Relaxed surfaces of La3Co2Sn7 (Cmmm)

Miller indices refer to the conventional cell with roughly a = 4.5 Å, b = 27.3 Å, c = 4.6 Å. A slab's termination, or an adsorbate's site, needn't be the most stable one. Unless it was free, the lattice is the bulk crystal's, which may come from another functional.

A (151) slab (8 Co, 12 La and 28 Sn atoms), relaxed in PBEsol:
48
Lattice="6.4624 0 0 1.6255 15.894 0 0 0 26.0074" pbc="T T F"
Sn 4.965 9.447 8.532
Sn 1.515 9.479 8.546
Co 3.26 11.201 8.707
Sn 5.135 15.605 8.709
Sn 3.236 6.922 8.797
La 6.379 12.47 8.75
Sn 3.099 13.612 8.888
Sn 1.567 3.634 8.978
Sn 4.933 3.598 8.988
La 6.473 6.543 8.96
La 0.097 0.583 9.228
Co 3.225 1.931 9.772
Co 6.467 9.532 10.666
La 3.249 10.931 11.128
Sn 1.651 7.865 11.443
Sn 4.823 7.87 11.451
Sn 1.674 14.047 11.473
Sn 6.477 4.853 11.609
La 3.25 4.97 11.631
Sn 4.836 2.017 11.724
Sn 1.665 2.034 11.753
Sn 6.47 11.693 11.878
La 4.87 14.867 11.933
Co 6.482 0.359 12.608
Co 3.232 7.852 13.399
La 6.469 9.238 14.075
Sn 4.869 12.412 14.129
Sn 1.586 6.177 14.254
Sn 4.878 6.195 14.283
La 6.463 3.242 14.376
Sn 3.237 3.359 14.398
Sn 3.203 10.058 14.534
Sn 1.6 0.346 14.564
Sn 4.891 0.341 14.556
La 1.628 13.174 14.88
Co 4.872 14.574 15.341
Co 6.489 6.28 16.235
La 3.155 7.628 16.779
La 3.24 1.668 17.047
Sn 1.684 4.577 17.03
Sn 4.781 4.613 17.019
Sn 1.778 10.493 17.12
Sn 6.477 1.289 17.211
Sn 6.204 8.5 17.298
La 4.96 11.636 17.257
Co 1.616 12.904 17.3
Sn 3.362 14.626 17.461
Sn 6.374 14.659 17.475

A (010) slab (2 Co, 3 La and 7 Sn atoms), relaxed in PBEsol with the first 4 atoms held:
12
Lattice="4.5668 0 0 0 4.5724 0 0 0 26.8576" pbc="T T F"
Sn 0 0 11.303
Sn 0 2.286 13.084
La 2.283 0 13.994
Co 0 2.286 15.549
Sn 2.283 0 7.979
Sn 0 2.286 8.067
Co 0 0 8.814
La 2.283 2.286 10.503
Sn 0 0 16.548
Sn 2.283 2.286 16.537
Sn 2.283 0 18.911
La 0 2.286 18.893

A (110) slab (12 Co, 18 La and 42 Sn atoms), relaxed in PBEsol:
72
Lattice="9.1337 0 0 0 13.8778 0 0 0 29.1699" pbc="T T F"
Sn 6.85 1.323 7.809
Sn 0.004 3.142 8.094
Sn 4.562 3.142 8.094
La 2.283 5.32 8.787
La 6.85 5.414 8.753
Sn 0.187 7.959 8.922
Sn 4.38 7.959 8.922
Sn 6.85 11.267 9.435
Sn 2.283 11.189 9.466
Co 4.591 10.243 9.796
Co 9.11 10.243 9.796
La 4.608 13.804 10.013
La 9.092 13.804 10.013
Sn 2.283 2.333 10.245
Sn 6.85 2.549 10.46
Co 0.053 3.487 10.648
Co 4.514 3.487 10.648
Sn 4.582 5.95 11.054
Sn 9.118 5.95 11.054
La 6.85 8.578 11.421
La 2.283 8.563 11.559
Sn 0.006 11.122 12.027
Sn 4.561 11.122 12.027
Sn 2.283 13.494 12.263
Sn 6.85 13.471 12.28
Sn 0.042 2.003 12.643
Sn 4.524 2.003 12.643
La 2.283 4.555 13.059
La 6.85 4.586 13.119
Sn 4.603 7.279 13.647
Sn 9.098 7.279 13.647
Co 0.018 9.71 14.102
Co 4.549 9.71 14.102
Sn 6.85 10.682 14.233
Sn 2.283 10.72 14.309
La 0 13.125 14.585
La 4.567 13.125 14.585
Sn 2.283 1.689 14.937
Sn 6.85 1.652 14.861
Co 4.585 2.661 15.068
Co 9.116 2.661 15.068
Sn 0.036 5.092 15.523
Sn 4.531 5.092 15.523
La 2.283 7.785 16.05
La 6.85 7.816 16.11
Sn 4.609 10.368 16.527
Sn 9.091 10.368 16.527
Sn 2.283 12.778 16.89
Sn 6.85 12.755 16.907
Sn 4.573 1.249 17.143
Sn 9.127 1.249 17.143
La 6.85 3.809 17.611
La 2.283 3.794 17.749
Sn 0.016 6.421 18.116
Sn 4.551 6.421 18.116
Co 4.62 8.884 18.522
Co 9.081 8.884 18.522
Sn 2.283 9.823 18.71
Sn 6.85 10.038 18.925
La 0.041 12.446 19.157
La 4.525 12.446 19.157
Co 0.024 2.128 19.374
Co 4.543 2.128 19.374
Sn 2.283 1.104 19.735
Sn 6.85 1.182 19.704
Sn 4.754 4.412 20.248
Sn 8.947 4.412 20.248
La 2.283 6.957 20.417
La 6.85 7.051 20.382
Sn 4.571 9.23 21.076
Sn 9.129 9.23 21.076
Sn 2.283 11.048 21.361

A (021) slab (12 Co, 18 La and 42 Sn atoms), relaxed in PBEsol:
72
Lattice="9.1449 0 0 -2.2862 14.4299 0 0 0 28.6363" pbc="T T F"
La 6.861 14.105 8.021
Sn 0.093 11.799 8.487
Sn 4.482 11.804 8.485
La 2.303 5.408 8.832
La 6.841 5.453 8.835
Sn -0.018 2.854 9.02
Sn 4.59 2.918 9.026
Co 6.861 11.291 9.108
Sn 2.284 8.646 9.233
Sn 6.86 8.796 9.307
Co 2.288 11.074 9.312
Sn 6.691 0.743 9.728
Sn 2.453 0.765 9.727
Sn -0.009 7.213 10.452
Sn 4.581 7.24 10.463
Co -0.007 4.712 10.801
Sn 2.283 12.982 10.781
Co 4.579 4.751 10.857
Sn 6.861 12.895 10.892
Sn 2.288 3.683 11.446
Sn 6.856 3.671 11.429
La 0.057 10.393 11.506
La 4.515 10.403 11.503
La 0.001 1.438 12.179
La 4.572 1.449 12.186
La 2.295 6.98 12.772
La 6.849 6.98 12.778
Sn 0.005 13.569 13.005
Sn 4.566 13.569 12.998
Co 2.286 12.584 13.316
Co 6.858 12.58 13.35
Sn 4.573 4.538 13.431
Sn -0.001 4.556 13.41
Sn 6.855 10.182 13.888
Sn 2.288 10.199 13.958
Sn 2.286 2.168 14.318
Sn 6.859 2.168 14.318
Sn -0.002 8.567 14.678
Sn 4.576 8.584 14.748
Sn 2.287 14.21 15.226
Sn 6.858 14.228 15.206
Co 0 6.181 15.32
Co 4.573 6.186 15.287
Sn 2.281 5.197 15.631
Sn 6.865 5.197 15.638
La -0.009 11.786 15.864
La 4.582 11.786 15.858
La 0 2.887 16.451
La 4.572 2.898 16.457
La 2.229 8.373 17.13
La 6.916 8.363 17.133
Sn 2.284 0.653 17.19
Sn 6.861 0.665 17.207
Sn 4.57 5.871 17.744
Co 6.852 14.014 17.779
Co 2.293 14.054 17.836
Sn 0.003 5.784 17.856
Sn 6.85 11.526 18.174
Sn 2.295 11.553 18.185
Sn 2.12 3.571 18.909
Sn 7.026 3.593 18.908
Co -0.002 7.692 19.325
Sn 4.571 9.97 19.329
Sn 0.002 10.119 19.403
Co 4.571 7.475 19.529
Sn -0.018 1.418 19.61
Sn 4.59 1.482 19.617
La 4.59 13.313 19.801
La -0.017 13.358 19.805
Sn 2.193 6.967 20.149
Sn 6.949 6.962 20.151
La 4.57 4.661 20.616

A (171) slab (10 Co, 15 La and 35 Sn atoms), relaxed in PBEsol with the first 22 atoms held:
60
Lattice="6.4624 0 0 -1.6017 17.7557 0 0 0 28.6325" pbc="T T F"
La 0.012 2.286 12.349
Sn 1.629 5.299 12.743
Sn 4.861 5.295 12.74
Co 3.251 12.98 12.802
La 0.016 8.232 13.071
Sn 3.247 8.232 13.071
Co 3.243 3.485 13.339
Sn 1.633 11.17 13.402
Sn 4.865 11.166 13.399
La 0.02 14.179 13.792
Sn 4.869 17.282 14.261
Sn 3.251 14.88 14.372
La 3.239 0.228 14.84
Sn 1.626 3.237 15.231
Sn 4.857 3.241 15.234
Co 0.016 10.922 15.293
Sn 0.012 6.174 15.562
La 3.243 6.174 15.562
Co 0.008 1.426 15.83
Sn 1.629 9.108 15.89
Sn 4.861 9.112 15.893
La 3.247 12.121 16.283
La 0.024 12.417 8.246
Sn 3.244 12.706 8.194
Sn 4.927 15.201 8.209
Sn 1.606 15.268 8.258
Co 3.325 16.975 8.763
La 1.487 0.377 8.932
Sn 4.66 1.595 9.128
Sn 0.255 3.559 9.328
La 3.298 4.34 9.989
Sn 1.689 7.352 10.265
Sn 4.808 7.367 10.262
Co 0.017 15.01 10.294
Sn 0.022 10.217 10.513
La 3.253 10.307 10.621
Co 0.008 5.556 10.798
Sn 4.859 13.248 10.917
Sn 1.659 13.261 10.909
La 3.279 16.311 11.084
Sn 3.266 1.57 11.77
Sn 0.058 16.893 11.929
Sn 1.651 15.194 16.712
Sn -0.047 12.857 16.834
La 4.872 15.915 17.486
Sn 1.616 1.226 17.765
Sn 4.865 1.224 17.761
Co 3.261 8.875 17.837
La 0.011 4.144 17.941
Sn 3.24 3.802 18.047
Co 1.639 17.177 18.136
Sn 1.536 7.107 18.33
Sn 4.939 7.072 18.342
La -0.054 10.125 18.64
Sn 2.992 10.836 19.329
Sn 4.992 12.922 19.455
La 1.731 13.862 19.696
Co 4.858 15.263 20.091
Sn 0.223 16.791 20.153
Sn 3.078 16.85 20.155

A (170) slab (16 Co, 24 La and 56 Sn atoms), relaxed in PBEsol:
96
Lattice="9.1337 0 0 0 21.0589 0 0 0 27.6612" pbc="T T F"
Sn 9.129 17.15 7.941
Sn 2.279 5.719 7.969
Sn 0.01 14.318 8.097
Sn 2.458 8.613 8.186
Sn 7.052 8.937 8.409
Sn 0.006 0.173 8.838
Sn 4.546 0.191 8.827
La 2.072 11.714 8.944
La 6.848 12.045 8.987
Co 4.74 9.246 9.213
Co 0.24 9.394 9.207
La 0.08 3.52 9.362
La 4.47 3.501 9.378
Sn 4.646 6.796 9.56
Sn 9.107 6.882 9.562
Co 9.13 18.788 9.694
Co 4.563 19.015 10.018
La 2.254 16.029 10.2
La 6.861 16.032 10.206
Sn 2.231 19.498 10.347
Sn 6.892 19.503 10.325
Sn 6.842 1.644 10.603
Sn 2.268 1.608 10.651
Sn 4.541 13.763 10.689
Sn -0.001 13.757 10.921
Sn 4.518 10.904 10.999
Sn 6.856 5.059 11.08
Sn 8.983 10.875 11.109
Sn 2.28 5.163 11.163
La 2.238 8.512 11.597
La 6.779 8.454 11.713
Co 4.592 5.719 11.924
Co 9.11 5.773 11.915
Sn 9.117 17.764 12.011
Sn 4.555 17.67 12.054
La 9.116 0.015 12.336
La 4.565 21.027 12.297
Sn 4.555 3.324 12.627
Sn 9.107 3.354 12.608
Co 4.553 15.253 12.739
Co 9.122 15.373 12.776
La 6.781 12.605 13.046
La 2.288 12.575 13.083
Sn 2.281 15.945 13.586
Sn 6.827 15.966 13.575
Sn 4.501 7.33 13.789
Sn 9.13 7.347 13.829
Sn 4.563 10.237 13.832
Sn 2.273 19.324 13.825
Sn 6.84 19.319 13.836
Sn 9.068 10.254 13.873
Sn 2.26 1.618 14.086
Sn 6.848 1.639 14.075
La 2.214 4.979 14.615
La 6.855 5.009 14.578
Co 4.555 2.211 14.885
Co 9.12 2.331 14.922
Sn 9.122 14.261 15.035
Sn 4.541 14.231 15.053
La 4.549 17.569 15.325
La 9.131 17.616 15.364
Sn 9.121 20.973 15.607
Co 4.543 11.811 15.746
Co 0.026 11.865 15.737
Sn 4.55 20.879 15.65
La 2.213 9.13 15.948
La 6.805 9.073 16.064
Sn 6.847 12.421 16.498
Sn 4.417 6.709 16.552
Sn 2.289 12.525 16.581
Sn 4.566 3.827 16.74
Sn 9.085 6.68 16.662
Sn 9.108 3.821 16.973
Sn 6.834 15.977 17.01
Sn 2.275 15.94 17.058
Sn 2.325 19.14 17.336
Sn 6.798 19.145 17.314
La 2.294 1.552 17.456
La 6.821 1.555 17.461
Co 9.129 19.628 17.643
Co 4.563 19.855 17.968
Sn 4.54 10.702 18.1
Sn 0.08 10.788 18.101
La 4.647 14.064 18.299
La 9.036 14.083 18.283
Co 0.173 8.338 18.448
Co 4.807 8.19 18.454
La 2.282 5.539 18.674
La 6.639 5.87 18.717
Sn 4.573 17.412 18.824
Sn 9.112 17.394 18.834
Sn 2.485 8.647 19.252
Sn 7.025 8.971 19.476
Sn 4.577 3.266 19.565
Sn 4.562 0.435 19.72
Sn 6.846 11.865 19.693

A (261) slab (12 Co, 18 La and 42 Sn atoms), relaxed in PBEsol with the first 28 atoms held:
72
Lattice="10.2143 0 0 3.0703 14.9993 0 0 0 26.7545" pbc="T T F"
La 9.196 5.857 11.355
Sn 1.023 3.095 11.472
Sn 3.065 0.418 11.551
Sn 8.177 12.74 11.631
La 10.219 9.978 11.748
Sn 2.047 7.105 11.915
Co 3.07 11.815 12.045
Sn 4.089 3.509 12.407
La 6.131 0.836 12.484
Sn 11.243 13.163 12.561
Co 2.047 4.856 12.923
Sn 3.07 9.566 13.053
La 5.112 6.693 13.22
Sn 7.154 3.931 13.338
Sn 9.196 1.254 13.417
Sn 4.094 13.576 13.496
La 6.136 10.814 13.614
Sn 8.177 7.941 13.781
Co 9.201 12.651 13.911
La 2.047 1.672 14.35
Sn 10.219 4.344 14.272
Sn 7.159 13.999 14.427
Co 8.177 5.692 14.789
Sn 9.201 10.402 14.919
La 11.243 7.529 15.086
Sn 3.07 4.767 15.203
Sn 5.112 2.09 15.283
Sn 10.224 14.412 15.362
Sn 6.133 10.815 7.875
Sn 4.076 12.864 7.939
Sn 9.709 5.462 8.124
La 8.263 8.457 8.279
Sn 9.005 11.667 8.609
Sn 2.034 1.877 8.715
La 7.029 14.164 8.826
Sn 11.399 7.651 9.147
Co 10.391 3.425 9.259
Co 10.602 9.951 9.367
Sn 4.969 2.25 9.612
La 2.97 5.028 9.591
Sn 10.197 14.33 9.636
Sn 12.16 11.858 9.702
Sn 6.159 6.228 9.839
La 4.021 9.23 9.906
Sn 8.159 2.785 10.176
Co 7.152 10.933 10.295
La 13.24 14.99 10.613
Sn 5.109 12.29 10.702
Co 6.14 4.004 11.026
Sn 6.983 8.663 11.265
La 12.278 11.65 15.384
Sn 4.269 8.854 15.554
Co 5.117 13.491 15.809
La 8.234 2.482 16.197
Sn 6.2 5.142 16.23
Co 4.154 6.574 16.478
Sn 3.098 14.71 16.675
La 7.228 8.29 16.91
Sn 5.061 11.283 17.009
Sn 9.238 5.564 17.148
Sn 3.2 0.256 17.229
Sn 1.046 3.173 17.223
La 8.284 12.474 17.243
Co 10.736 7.514 17.525
Co 11.071 14.069 17.568
Sn 10.093 9.861 17.668
La 4.218 3.32 18.028
Sn 6.15 0.616 18.128
Sn 2.239 5.854 18.096
La 2.988 8.987 18.515
Sn 11.837 12.021 18.647
Sn 5.187 6.452 18.848

A (152) slab (12 Co, 18 La and 42 Sn atoms), relaxed in PBEsol with the first 30 atoms held:
72
Lattice="10.2218 0 0 0.005 14.6099 0 0 0 27.0305" pbc="T T F"
Co 6.136 10.627 11.385
La 7.156 5.083 11.497
Sn 5.111 2.315 11.555
Sn 3.071 14.253 11.648
Sn 1.025 11.581 11.741
La 9.202 8.813 11.799
Co 10.222 3.269 11.911
Sn 2.045 7.603 12.438
Sn 8.176 1.962 12.513
La 6.136 13.896 12.605
Sn 4.091 11.219 12.697
Sn 10.222 5.578 12.772
Co 2.045 9.913 13.299
La 3.066 4.369 13.411
Sn 1.02 1.601 13.469
Sn 9.202 13.539 13.562
La 5.111 8.099 13.713
Sn 7.156 10.867 13.655
Co 6.131 2.555 13.825
Sn 4.086 1.248 14.427
Sn 8.176 6.889 14.352
La 2.045 13.182 14.519
Sn 10.222 10.505 14.611
Sn 6.131 4.864 14.686
Co 8.176 9.199 15.213
La 9.197 3.655 15.325
Sn 7.151 0.887 15.383
Sn 5.111 12.825 15.476
La 1.02 7.385 15.627
Sn 3.066 10.153 15.569
Sn 0.787 0.944 7.822
Sn 9.097 13.198 7.961
La 7.433 10.399 8.34
Sn 8.034 7.282 8.646
Sn 5.982 3.468 8.723
Sn 0.179 8.94 8.762
La 3.982 0.774 8.864
Sn 1.978 12.715 8.892
Co 7.947 4.905 9.218
Co 10.152 11.338 9.445
Sn 7.145 0.451 9.487
Sn 9.159 2.817 9.552
La 0.755 5.736 9.635
Sn 5.04 12.335 9.766
La 3.049 9.551 10.011
Co 4.006 3.97 10.2
Sn 1.94 2.681 10.442
Sn 3.927 6.394 10.446
Sn 6.167 8.281 10.625
La 10.167 0.002 10.862
Sn 8.224 12.01 10.939
Co 2.056 1.771 15.843
Sn 10.183 0.446 16.247
La 8.203 12.431 16.374
Sn 2.01 4.175 16.458
Sn 4.252 6.044 16.69
Sn 6.228 9.786 16.678
Co 4.191 8.455 16.859
La 5.136 2.911 17.103
Sn 3.15 0.091 17.397
La 7.426 6.753 17.48
Sn 9.298 9.63 17.505
Co 8.197 1.193 17.64
Sn 0.979 12.005 17.735
Co 0.273 7.568 17.938
La 4.156 11.707 18.23
Sn 6.186 14.393 18.24
Sn 7.999 3.557 18.371
Sn 2.267 8.965 18.392
Sn 0.147 5.201 18.462
La 0.842 2.154 18.79
Sn 9.366 14.042 19.076

A (110) slab (6 Co, 9 La and 21 Sn atoms), relaxed in PBEsol with the first 14 atoms held:
36
Lattice="4.5668 0 0 0 13.8778 0 0 0 28.7621" pbc="T T F"
Sn 0 11.06 11.922
Sn 2.283 13.501 12.33
Sn 0 2.065 12.738
La 2.283 4.598 13.161
Sn 0 7.252 13.604
Co 0 9.683 14.01
Sn 2.283 10.688 14.178
La 0 13.125 14.585
Sn 2.283 1.684 14.992
Co 0 2.688 15.16
Sn 0 5.119 15.566
La 2.283 7.773 16.009
Sn 0 10.306 16.432
Sn 2.283 12.748 16.84
Sn 2.283 1.236 7.768
Sn 0 3.07 8.105
La 2.283 5.268 8.779
Sn 0 7.9 8.881
Sn 2.283 11.223 9.383
Co 0 10.227 9.681
La 0 13.83 10.033
Sn 2.283 2.443 10.516
Co 0 3.47 10.687
Sn 0 5.923 11.049
La 2.283 8.532 11.425
Sn 0 1.237 17.191
La 2.283 3.815 17.724
Sn 0 6.45 18.114
Co 0 8.897 18.446
Sn 2.283 9.987 18.84
La 0 12.432 19.101
Co 0 2.172 19.403
Sn 2.283 1.146 19.734
Sn 0 4.467 20.275
La 2.283 7.048 20.405
Sn 0 9.39 20.93

A (153) slab (16 Co, 24 La and 56 Sn atoms), relaxed in PBEsol:
96
Lattice="14.4575 0 0 -3.6117 14.1564 0 0 0 26.4292" pbc="T T F"
Sn 4.573 4.266 8.155
Sn 10.073 1.97 8.285
Sn 12.163 4.165 8.275
Sn 7.253 7.832 8.303
La 2.747 1.51 8.411
Sn 9.605 9.37 8.359
Sn 4.093 13.216 8.409
La 0.041 6.409 8.504
Sn -2.929 13.016 8.53
Co 6.657 5.492 8.669
La 2.257 10.509 8.871
Co 9.537 11.683 9.124
Sn 5.833 1.347 9.41
Co 2.476 4.95 9.442
Sn 2.901 7.393 9.437
Sn 7.218 12.481 9.435
Sn 0.495 3.465 9.501
Sn 7.959 3.631 9.566
La 9.993 6.342 9.612
Sn -0.107 12.74 9.62
Sn 5.211 9.249 9.696
La 12.924 1.048 9.788
La -2.267 10.044 10.127
Co 4.978 11.64 10.179
Co 13.014 4.487 10.78
La 5.823 6.003 10.785
Sn 3.568 3.278 10.968
Sn 10.829 3.342 10.988
Sn 1.393 0.698 11.143
La 8.678 0.782 11.128
Sn -1.588 6.915 11.158
Sn 0.763 8.695 11.2
La 8.071 9.689 11.338
Sn 2.899 12.511 11.277
Co 0.757 11.188 11.44
Sn 10.094 12.409 11.359
Co 8.692 4.063 12.036
La 1.441 5.565 12.175
Sn 6.474 2.943 12.324
Sn 11.562 0.313 12.548
La 4.312 0.396 12.45
Sn -0.692 2.891 12.51
Sn 5.857 11.981 12.506
Sn 8.641 6.474 12.602
Sn -1.377 11.978 12.607
Sn 10.875 8.349 12.67
La 3.643 9.341 12.686
Co 10.91 10.813 13.097
Co 4.274 3.712 13.333
La 11.541 5.184 13.743
Sn 2.103 2.547 13.822
Sn 4.309 6.176 13.759
Sn 6.543 8.051 13.827
Sn 7.233 0.056 13.881
Sn 9.328 2.544 13.924
Sn 1.419 11.634 13.919
La -3.585 14.129 13.979
Sn 8.71 11.582 14.106
La -0.714 8.96 14.254
Co 6.492 10.462 14.393
Co -0.03 3.337 14.989
Sn 5.09 2.116 15.07
La 7.113 4.836 15.091
Sn 12.286 2.013 15.152
Sn -0.036 5.83 15.229
Sn 2.315 7.61 15.271
La 6.506 13.743 15.301
Sn -0.667 13.827 15.286
Sn 4.355 11.183 15.441
Sn -2.841 11.247 15.461
La 9.361 8.522 15.644
Co 2.17 10.038 15.649
Co 10.206 2.885 16.25
La 2.993 4.481 16.302
La 2.26 13.477 16.641
Sn 9.973 5.275 16.734
Sn 0.834 1.785 16.81
La 5.191 8.182 16.817
Sn 7.225 10.894 16.864
Sn 0.231 11.06 16.929
Sn 7.966 2.044 16.994
Sn 12.283 7.131 16.993
Co -1.749 9.575 16.988
Sn 9.351 13.178 17.019
Co 5.647 2.842 17.305
La 12.927 4.016 17.558
Co 8.527 9.033 17.76
Sn 3.655 1.509 17.899
La 0.686 8.115 17.925
Sn 11.091 1.309 18.02
La -2.02 13.015 18.019
Sn 5.579 5.154 18.07
Sn 7.932 6.693 18.126
Sn 5.111 12.555 18.144
Sn 3.021 10.36 18.154
Sn 10.611 10.259 18.275

A (021) slab (6 Co, 9 La and 21 Sn atoms), relaxed in PBEsol with the first 12 atoms held:
36
Lattice="4.5724 0 0 -2.2862 14.4299 0 0 0 28.0665" pbc="T T F"
La 0 1.445 12.152
La 2.286 6.953 12.722
Sn 0 13.527 12.936
Co 2.286 12.566 13.256
Sn 0 4.512 13.536
Sn 2.286 10.227 14.036
Sn 2.286 2.168 14.318
Sn 0 8.538 14.6
Sn 2.286 14.254 15.1
Co 0 6.2 15.38
Sn 2.286 5.239 15.701
La 0 11.813 15.914
La 2.286 14.127 7.982
Sn 0 11.762 8.381
La 2.286 5.405 8.833
Sn 0 2.893 9.001
Co 2.286 11.154 9.154
Sn 2.286 8.693 9.258
Sn 2.286 0.819 9.872
Sn 0 7.192 10.42
Sn 2.286 12.885 10.818
Co 0 4.704 10.865
Sn 2.286 3.715 11.496
La 0 10.369 11.471
La 0 2.884 16.427
Sn 2.286 0.635 17.149
La 2.286 8.385 17.066
Co 2.286 14.014 17.682
Sn 0 5.811 17.947
Sn 2.286 11.565 18.186
Sn 2.286 3.387 18.845
Co 0 7.702 19.416
Sn 0 10.122 19.386
Sn 0 1.39 19.544
La 0 13.38 19.807
Sn 2.286 7.298 20.162

A (131) slab (8 Co, 12 La and 28 Sn atoms), relaxed in PBEsol with the first 19 atoms held:
48
Lattice="6.4624 0 0 -1.6097 14.5209 0 0 0 27.4633" pbc="T T F"
La 3.231 4.755 11.491
Co 1.618 10.154 11.689
Sn 0 5.612 11.795
Sn 1.614 1.79 12.155
Sn 4.845 1.794 12.156
La 1.618 13.442 12.853
Sn 4.849 13.442 12.853
Sn 0 10.57 13.55
Sn 3.231 10.574 13.552
Sn 4.845 6.752 13.912
Co 3.227 2.21 14.018
La 1.614 7.609 14.216
La -0.004 3.676 14.537
Co 4.845 9.075 14.735
Sn 3.227 4.534 14.84
Sn 1.61 0.716 15.202
Sn 4.841 0.711 15.201
Sn 1.614 12.364 15.899
La 4.845 12.364 15.899
Sn 5.269 8.626 7.765
La 1.863 9.766 8.381
Sn 3.083 6.836 8.469
La -0.095 5.637 8.585
Sn 4.948 2.66 9.01
Co 3.355 4.494 8.974
Sn 1.605 2.784 9.068
Co 4.759 10.633 9.061
Sn 3.226 0.227 9.733
La -1.596 14.486 9.916
Sn 0.071 11.715 10.416
Sn 3.211 11.775 10.565
Sn 1.701 7.796 10.936
Co -0.004 3.267 11.027
La 4.88 8.806 11.07
Sn -0.016 9.503 16.618
Sn 3.252 9.489 16.614
Co 0.011 1.145 17.108
Sn 1.624 5.586 17.088
La 4.878 6.515 17.194
La 3.151 2.615 17.467
Co 1.615 7.978 17.701
Sn -0.23 3.495 17.848
Sn 0.089 14.16 18.198
Sn 3.131 14.188 18.178
La 1.622 11.262 18.856
Sn 4.855 10.953 19.022
Sn 3.338 8.394 19.536
Sn -0.081 8.38 19.565
